Relaxed point defects in Zr3NbC4 (R-3m)

Each is one defect in a periodic cell, named by the atoms that it adds and removes. Nearby atoms may have rearranged, and its site needn't be the most stable one. Unless it was free, the lattice is the bulk crystal's, which may come from another functional.

O in place of one C atom (C35Nb9OZr27), relaxed in r2SCAN:
72
Lattice="9.8591 0 0 -4.9295 -8.5382 0 13.1455 7.5895 -10.7492" pbc="T T T"
O 6.572 -1.898 -9.368
C 9.841 -1.897 -9.376
C 13.164 -1.898 -9.375
C 8.207 0.933 -9.376
C 11.502 0.949 -9.378
C 14.798 0.932 -9.376
C 9.868 3.811 -9.375
C 13.136 3.811 -9.376
C 16.432 3.795 -9.373
Zr 4.895 -2.866 -7.988
Zr 8.252 -2.867 -7.989
Zr 11.504 -2.849 -8.02
Zr 6.573 0.042 -7.989
Zr 9.86 0 -8.022
Zr 13.148 0 -8.023
Zr 8.214 2.849 -8.02
Zr 11.504 2.848 -8.023
Zr 14.792 2.848 -8.022
C 3.298 -3.788 -6.645
C 6.572 -3.783 -6.642
C 9.848 -3.788 -6.645
C 4.94 -0.955 -6.642
C 8.205 -0.955 -6.643
C 11.502 -0.95 -6.628
C 6.573 1.884 -6.645
C 9.858 1.898 -6.628
C 13.145 1.897 -6.627
Nb 6.573 -1.897 -5.378
Nb 9.866 -1.896 -5.371
Nb 13.137 -1.897 -5.37
Nb 8.22 0.954 -5.371
Nb 11.506 0.951 -5.374
Nb 14.786 0.957 -5.368
Nb 9.855 3.787 -5.37
Nb 13.151 3.788 -5.368
Nb 16.429 3.793 -5.391
C 4.93 -2.846 -4.117
C 8.219 -2.848 -4.121
C 11.501 -2.84 -4.117
C 6.573 0.003 -4.121
C 9.858 -0.001 -4.124
C 13.147 0 -4.119
C 8.221 2.842 -4.117
C 11.503 2.847 -4.119
C 14.786 2.845 -4.115
Zr 3.283 -3.797 -2.73
Zr 6.567 -3.799 -2.733
Zr 9.865 -3.8 -2.738
Zr 4.924 -0.951 -2.733
Zr 8.214 -0.95 -2.726
Zr 11.506 -0.953 -2.733
Zr 6.571 1.905 -2.738
Zr 9.857 1.902 -2.733
Zr 13.147 1.898 -2.731
C 1.642 -4.744 -1.376
C 4.931 -4.744 -1.374
C 8.215 -4.728 -1.356
C 3.287 -1.896 -1.374
C 6.583 -1.892 -1.357
C 9.849 -1.891 -1.357
C 4.942 0.94 -1.356
C 8.217 0.937 -1.357
C 11.488 0.94 -1.356
Zr -1.643 -8.537 0
Zr -3.285 -5.693 0
Zr -0.001 -5.693 0
Zr 3.286 -5.693 0
Zr 8.216 -2.883 -0.034
Zr 1.643 -2.846 0
Zr 4.929 -2.846 -0.001
Zr 6.541 0.019 -0.034
Zr 9.891 0.018 -0.033

One C vacancy (C35Nb9Zr27), relaxed in r2SCAN:
71
Lattice="9.8591 0 0 -4.9295 -8.5382 0 13.1455 7.5895 -10.7492" pbc="T T T"
Zr 8.21 -0.952 -10.736
C 6.583 -1.892 -9.368
C 9.848 -1.89 -9.363
C 13.146 -1.898 -9.38
C 8.216 0.935 -9.363
C 11.48 0.936 -9.357
C 14.811 0.935 -9.356
C 9.859 3.795 -9.38
C 13.145 3.821 -9.356
C 16.433 3.795 -9.383
Zr 9.917 0.034 -8.073
Zr 16.373 0.035 -8.076
Zr 13.147 5.623 -8.076
Zr 4.933 -2.844 -8.033
Zr 11.498 -2.843 -8.031
Zr 13.145 -0.009 -8.01
Zr 8.216 2.841 -8.031
Zr 11.494 2.851 -8.01
Zr 14.797 2.851 -8.01
C 3.285 -3.796 -6.639
C 6.574 -3.788 -6.634
C 9.858 -3.787 -6.636
C 4.936 -0.951 -6.634
C 11.496 -0.952 -6.635
C 6.579 1.892 -6.636
C 9.853 1.894 -6.635
C 13.147 1.898 -6.63
Nb 8.219 -4.719 -5.377
Nb 13.148 -1.884 -5.383
Nb 4.952 0.939 -5.377
Nb 11.484 0.938 -5.37
Nb 9.872 3.79 -5.383
Nb 16.421 3.789 -5.393
Nb 6.438 -1.975 -5.314
Nb 9.995 -1.976 -5.313
Nb 8.216 1.105 -5.313
C 4.956 -2.831 -4.118
C 8.217 -2.838 -4.144
C 11.475 -2.83 -4.119
C 6.581 -0.004 -4.144
C 9.85 -0.005 -4.144
C 13.145 0.007 -4.121
C 8.216 2.814 -4.119
C 11.508 2.842 -4.121
C 14.783 2.843 -4.123
Zr 3.287 -3.794 -2.752
Zr 8.218 -0.947 -2.766
Zr 6.574 -3.805 -2.713
Zr 9.856 -3.804 -2.706
Zr 4.921 -0.942 -2.713
Zr 11.507 -0.94 -2.703
Zr 6.563 1.9 -2.706
Zr 9.869 1.897 -2.703
Zr 13.144 1.897 -2.733
C 1.636 -4.748 -1.364
C 4.932 -4.749 -1.368
C 8.22 -4.744 -1.369
C 3.282 -1.893 -1.368
C 6.577 -1.895 -1.368
C 9.86 -1.899 -1.376
C 11.499 0.947 -1.38
C 4.931 0.952 -1.369
C 8.215 0.95 -1.376
Zr 0 -5.692 0
Zr 3.286 -5.682 -0.016
Zr 6.571 -5.682 -0.008
Zr 1.651 -2.852 -0.016
Zr 4.928 -2.847 -0.001
Zr 8.207 -2.846 -0.016
Zr 3.294 -0.007 -0.008
Zr 6.569 -0.008 -0.016
